Relaxed crystal structures

CaBeSe2 (I-42d), relaxed in HSE06:
{"group": "I-42d", "cell": {"a": 6.566, "c": 8.221}, "sites": [["Ca", "4a", 0, 0, 0], ["Be", "4b", 0, 0, 0.5], ["Se", "8d", 0.3295, 0.25, 0.125]]}

CaBeS2 (I-42d), relaxed in HSE06:
{"group": "I-42d", "cell": {"a": 6.256, "c": 7.732}, "sites": [["Ca", "4a", 0, 0, 0], ["Be", "4b", 0, 0, 0.5], ["S", "8d", 0.3334, 0.25, 0.125]]}

SrBeS2 (I-42d), relaxed in HSE06:
{"group": "I-42d", "cell": {"a": 6.515, "c": 7.598}, "sites": [["Sr", "4a", 0, 0, 0], ["Be", "4b", 0, 0, 0.5], ["S", "8d", 0.349, 0.25, 0.125]]}

BaBeS2 (I-42d), relaxed in HSE06:
{"group": "I-42d", "cell": {"a": 6.74, "c": 7.696}, "sites": [["Ba", "4a", 0, 0, 0], ["Be", "4b", 0, 0, 0.5], ["S", "8d", 0.365, 0.25, 0.125]]}
